Relaxed structures: Pm-3m K3OI(100) on R-3m Bi2Te3(0001)

3 cells of K3OI(100) on 5 of Bi2Te3(0001), with [011] along [10-10]; the film is strained by +2.3% and −1.5% in the plane and +0.1% along its normal. The learned potential PET-MAD placed the film on the substrate, for up to three pairs of terminations. DFT then relaxed up to 6 Å on each side of the interface, with the rest of the substrate held and the rest of the film rigid, and the same atoms of each slab alone.

The interface (30 Bi, 12 I, 36 K, 12 O and 45 Te atoms), relaxed in r2SCAN+rVV10:
135
Lattice="0 7.6092 0 -10.983 -3.8046 0 0 0 64" pbc="T T F"
Te -10.976 -3.8 7.089
Te -8.779 0.005 7.089
Te -4.386 0.005 7.089
Te -6.583 3.81 7.089
Te -2.189 3.81 7.089
Bi -8.78 -2.531 8.796
Bi -10.976 1.273 8.796
Bi -6.583 1.273 8.796
Bi -2.19 1.273 8.796
Bi -4.386 5.078 8.796
Te -10.979 -1.264 10.86
Te -6.586 -1.264 10.86
Te -8.783 2.54 10.86
Te -4.39 2.54 10.86
Te -2.193 6.345 10.86
Bi -8.786 0 12.896
Bi -4.393 0 12.896
Bi 0 0 12.896
Bi -6.59 3.805 12.896
Bi -2.197 3.805 12.896
Te -8.786 -2.536 14.616
Te -6.59 1.268 14.616
Te -2.197 1.268 14.616
Te -4.393 5.073 14.616
Te 0 5.073 14.616
Te -6.59 -1.268 17.628
Te -8.786 2.536 17.628
Te -4.393 2.536 17.628
Te 0 2.536 17.628
Te -2.197 6.341 17.628
Bi -8.786 0 19.347
Bi -4.393 0 19.347
Bi 0 0 19.347
Bi -6.59 3.805 19.347
Bi -2.197 3.805 19.347
Te -8.786 -2.536 21.385
Te -6.59 1.268 21.385
Te -2.197 1.268 21.385
Te -4.393 5.073 21.385
Te 0 5.073 21.385
Bi -6.59 -1.268 23.424
Bi -8.786 2.536 23.424
Bi -4.393 2.536 23.424
Bi 0 2.536 23.424
Bi -2.197 6.341 23.424
Te -8.786 0 25.143
Te -4.393 0 25.143
Te 0 0 25.143
Te -6.59 3.805 25.143
Te -2.197 3.805 25.143
Te -8.786 -2.536 28.155
Te -6.59 1.268 28.155
Te -2.197 1.268 28.155
Te -4.393 5.073 28.155
Te 0 5.073 28.155
Bi -6.59 -1.268 29.874
Bi -8.786 2.536 29.874
Bi -4.393 2.536 29.874
Bi 0 2.536 29.874
Bi -2.197 6.341 29.874
Te -4.394 -0.051 31.896
Te -8.777 -0.002 31.942
Te -0.011 -0.004 31.936
Te -6.617 3.801 31.914
Te -2.171 3.801 31.915
Bi -8.813 -2.512 33.882
Bi -10.961 1.294 33.883
Bi -6.305 1.367 33.984
Bi -2.489 1.371 33.987
Bi -4.393 4.898 34.018
Te -6.559 -1.265 35.561
Te -8.674 2.521 35.612
Te -0.113 2.52 35.61
Te -2.229 6.346 35.565
Te -4.398 2.546 36.382
K -9.88 -3.149 38.388
K -9.908 0.656 38.387
O -4.4 2.598 38.434
K -6.441 0.6 38.465
K -2.354 0.609 38.465
K -6.448 4.536 38.469
K -2.369 4.549 38.479
O -8.116 -1.228 38.813
O -0.688 6.383 38.814
I -4.403 -1.221 41.11
I -7.988 2.577 41.202
K -4.403 2.581 41.238
I -0.818 2.579 41.203
K -8.14 -1.219 41.29
K -0.662 6.386 41.291
K -9.892 -3.127 43.864
O -8.063 -1.22 43.864
K -9.905 0.673 43.863
K -6.231 0.678 43.864
K -2.583 0.673 43.863
O -4.402 2.584 43.864
K -6.244 4.478 43.863
K -2.57 4.483 43.864
O -0.741 6.389 43.864
K -8.065 -1.224 46.494
I -4.399 -1.221 46.495
I -8.06 2.584 46.495
K -4.404 2.581 46.494
I -0.738 2.584 46.495
K -0.743 6.386 46.494
K -9.892 -3.127 49.125
O -8.063 -1.22 49.125
K -9.905 0.673 49.124
K -6.231 0.678 49.125
K -2.583 0.673 49.124
O -4.402 2.584 49.125
K -6.244 4.478 49.124
K -2.57 4.483 49.125
O -0.741 6.389 49.125
K -8.065 -1.224 51.755
I -4.399 -1.221 51.756
I -8.06 2.584 51.756
K -4.404 2.581 51.755
I -0.738 2.584 51.756
K -0.743 6.386 51.755
K -9.891 -3.127 54.346
K -9.888 0.677 54.349
K -6.23 0.678 54.346
K -2.566 0.677 54.349
K -6.227 4.481 54.349
K -2.569 4.482 54.346
O -8.059 -1.224 54.408
O -4.398 2.58 54.408
O -0.737 6.385 54.408
I -4.399 -1.224 56.833
I -8.06 2.58 56.833
I -0.738 2.58 56.833
K -8.059 -1.23 56.931
K -4.398 2.575 56.931
K -0.737 6.379 56.931

The strained slab of Pm-3m K3OI(100) alone (12 I, 36 K and 12 O atoms), relaxed in r2SCAN+rVV10:
60
Lattice="0 7.6092 0 -10.983 -3.8046 0 0 0 32" pbc="T T F"
K -9.895 -3.121 6.808
K -9.906 0.681 6.814
K -6.234 0.683 6.808
K -2.584 0.681 6.814
K -6.245 4.485 6.814
K -2.573 4.488 6.808
O -8.072 -1.218 6.943
O -4.412 2.586 6.943
O -0.75 6.391 6.943
I -4.407 -1.215 9.444
I -8.068 2.59 9.444
I -0.746 2.59 9.444
K -8.072 -1.215 9.518
K -4.411 2.59 9.518
K -0.75 6.394 9.518
K -9.899 -3.114 12.125
O -8.07 -1.208 12.125
K -9.912 0.686 12.124
K -6.238 0.691 12.125
K -2.59 0.686 12.124
O -4.409 2.597 12.125
K -6.251 4.49 12.124
K -2.577 4.495 12.125
O -0.748 6.401 12.125
K -8.072 -1.211 14.755
I -4.406 -1.209 14.756
I -8.067 2.596 14.756
K -4.411 2.594 14.755
I -0.745 2.596 14.756
K -0.75 6.398 14.755
K -9.899 -3.114 17.386
O -8.07 -1.208 17.386
K -9.912 0.686 17.385
K -6.238 0.691 17.386
K -2.59 0.686 17.385
O -4.409 2.597 17.386
K -6.251 4.49 17.385
K -2.577 4.495 17.386
O -0.748 6.401 17.386
K -8.072 -1.211 20.016
I -4.406 -1.209 20.017
I -8.067 2.596 20.017
K -4.411 2.594 20.016
I -0.745 2.596 20.017
K -0.75 6.398 20.016
K -9.898 -3.115 22.607
K -9.895 0.689 22.61
K -6.237 0.69 22.607
K -2.573 0.689 22.61
K -6.234 4.494 22.61
K -2.576 4.495 22.607
O -8.066 -1.212 22.669
O -4.405 2.593 22.669
O -0.744 6.397 22.669
I -4.406 -1.212 25.094
I -8.067 2.593 25.094
I -0.745 2.593 25.094
K -8.066 -1.217 25.192
K -4.405 2.587 25.192
K -0.744 6.392 25.192

The interface (30 Bi, 12 I, 36 K, 12 O and 45 Te atoms), relaxed in r2SCAN+rVV10:
135
Lattice="0 7.6092 0 -10.983 -3.8046 0 0 0 64" pbc="T T F"
Te -10.976 -3.8 6.89
Te -8.779 0.005 6.89
Te -4.386 0.005 6.89
Te -6.583 3.81 6.89
Te -2.189 3.81 6.89
Bi -8.78 -2.531 8.597
Bi -10.976 1.273 8.597
Bi -6.583 1.273 8.597
Bi -2.19 1.273 8.597
Bi -4.386 5.078 8.597
Te -10.979 -1.264 10.661
Te -6.586 -1.264 10.661
Te -8.783 2.54 10.661
Te -4.39 2.54 10.661
Te -2.193 6.345 10.661
Bi -8.786 0 12.697
Bi -4.393 0 12.697
Bi 0 0 12.697
Bi -6.59 3.805 12.697
Bi -2.197 3.805 12.697
Te -8.786 -2.536 14.416
Te -6.59 1.268 14.416
Te -2.197 1.268 14.416
Te -4.393 5.073 14.416
Te 0 5.073 14.416
Te -6.59 -1.268 17.429
Te -8.786 2.536 17.429
Te -4.393 2.536 17.429
Te 0 2.536 17.429
Te -2.197 6.341 17.429
Bi -8.786 0 19.148
Bi -4.393 0 19.148
Bi 0 0 19.148
Bi -6.59 3.805 19.148
Bi -2.197 3.805 19.148
Te -8.786 -2.536 21.186
Te -6.59 1.268 21.186
Te -2.197 1.268 21.186
Te -4.393 5.073 21.186
Te 0 5.073 21.186
Bi -6.59 -1.268 23.224
Bi -8.786 2.536 23.224
Bi -4.393 2.536 23.224
Bi 0 2.536 23.224
Bi -2.197 6.341 23.224
Te -8.786 0 24.943
Te -4.393 0 24.943
Te 0 0 24.943
Te -6.59 3.805 24.943
Te -2.197 3.805 24.943
Te -8.786 -2.536 27.956
Te -6.59 1.268 27.956
Te -2.197 1.268 27.956
Te -4.393 5.073 27.956
Te 0 5.073 27.956
Bi -6.59 -1.268 29.675
Bi -8.786 2.536 29.675
Bi -4.393 2.536 29.675
Bi 0 2.536 29.675
Bi -2.197 6.341 29.675
Te -8.797 0.01 31.718
Te -4.396 -0.013 31.747
Te 0 0.011 31.718
Te -6.595 3.793 31.735
Te -2.199 3.793 31.734
Bi -8.775 -2.547 33.726
Bi -0.004 5.064 33.727
Bi -6.59 1.254 33.753
Bi -2.191 1.256 33.755
Bi -4.39 5.069 33.77
Te -10.981 -1.243 35.449
Te -6.588 -1.292 35.477
Te -4.404 2.495 35.453
Te -8.807 2.56 35.451
Te -2.217 6.321 35.48
K -4.368 0.568 38.674
K -8.019 4.472 38.669
K -0.707 4.469 38.673
I -8.027 0.615 38.924
I -0.703 0.612 38.919
I -4.365 4.491 38.933
K -9.868 -1.27 41.277
K -6.198 -1.259 41.303
O -4.366 0.642 41.28
K -9.847 2.537 41.275
K -6.194 2.545 41.263
K -2.535 2.544 41.26
O -8.027 4.446 41.279
O -0.705 4.445 41.279
K -2.53 6.353 41.298
I -8.025 0.649 43.91
K -4.369 0.647 43.91
I -0.703 0.649 43.91
K -8.03 4.452 43.91
I -4.364 4.454 43.91
K -0.708 4.452 43.91
K -9.87 -1.261 46.54
K -6.196 -1.256 46.54
O -4.368 0.65 46.541
K -9.857 2.548 46.54
K -6.209 2.544 46.54
K -2.535 2.548 46.54
O -8.028 4.454 46.541
O -0.707 4.455 46.541
K -2.548 6.348 46.54
I -8.025 0.649 49.171
K -4.369 0.647 49.171
I -0.703 0.649 49.171
K -8.03 4.452 49.171
I -4.364 4.454 49.171
K -0.708 4.452 49.171
K -9.87 -1.261 51.801
K -6.196 -1.256 51.801
O -4.368 0.65 51.802
K -9.857 2.548 51.801
K -6.209 2.544 51.801
K -2.535 2.548 51.801
O -8.028 4.454 51.802
O -0.707 4.455 51.802
K -2.548 6.348 51.801
K -4.373 0.64 54.408
K -8.034 4.444 54.408
K -0.712 4.444 54.408
I -8.024 0.643 54.483
I -0.702 0.643 54.483
I -4.363 4.447 54.483
O -4.37 0.638 56.984
O -8.031 4.442 56.984
O -0.709 4.442 56.984
K -9.862 -1.266 57.111
K -6.19 -1.266 57.12
K -9.851 2.539 57.12
K -6.201 2.539 57.111
K -2.529 2.539 57.12
K -2.54 6.344 57.111

The strained slab of Pm-3m K3OI(100) alone (12 I, 36 K and 12 O atoms), relaxed in r2SCAN+rVV10:
60
Lattice="0 7.6092 0 -10.983 -3.8046 0 0 0 32" pbc="T T F"
K -4.365 0.657 6.831
K -8.026 4.462 6.831
K -0.704 4.462 6.831
I -8.027 0.659 6.86
I -0.705 0.659 6.86
I -4.366 4.463 6.86
O -4.366 0.659 9.338
O -8.027 4.464 9.338
O -0.705 4.464 9.338
K -9.86 -1.246 9.375
K -6.196 -1.243 9.375
K -9.857 2.562 9.375
K -6.199 2.559 9.375
K -2.535 2.562 9.375
K -2.538 6.364 9.375
I -8.026 0.663 11.975
K -4.37 0.66 11.975
I -0.704 0.663 11.975
K -8.031 4.465 11.975
I -4.365 4.467 11.975
K -0.709 4.465 11.975
K -9.871 -1.248 14.605
K -6.197 -1.243 14.605
O -4.369 0.663 14.606
K -9.858 2.562 14.605
K -6.21 2.557 14.605
K -2.536 2.562 14.605
O -8.03 4.468 14.606
O -0.708 4.468 14.606
K -2.549 6.362 14.605
I -8.026 0.663 17.236
K -4.37 0.66 17.235
I -0.704 0.663 17.236
K -8.031 4.465 17.235
I -4.365 4.467 17.236
K -0.709 4.465 17.235
K -9.871 -1.248 19.866
K -6.197 -1.243 19.866
O -4.369 0.663 19.867
K -9.858 2.562 19.866
K -6.21 2.557 19.866
K -2.536 2.562 19.866
O -8.03 4.468 19.867
O -0.708 4.468 19.867
K -2.549 6.362 19.866
I -8.025 0.656 22.548
K -4.374 0.653 22.473
I -0.703 0.656 22.548
K -8.035 4.457 22.473
I -4.364 4.461 22.548
K -0.713 4.457 22.473
O -4.371 0.651 25.049
O -8.032 4.456 25.049
O -0.71 4.456 25.049
K -9.863 -1.252 25.176
K -6.191 -1.253 25.185
K -9.852 2.552 25.185
K -6.202 2.552 25.176
K -2.53 2.552 25.185
K -2.541 6.357 25.176
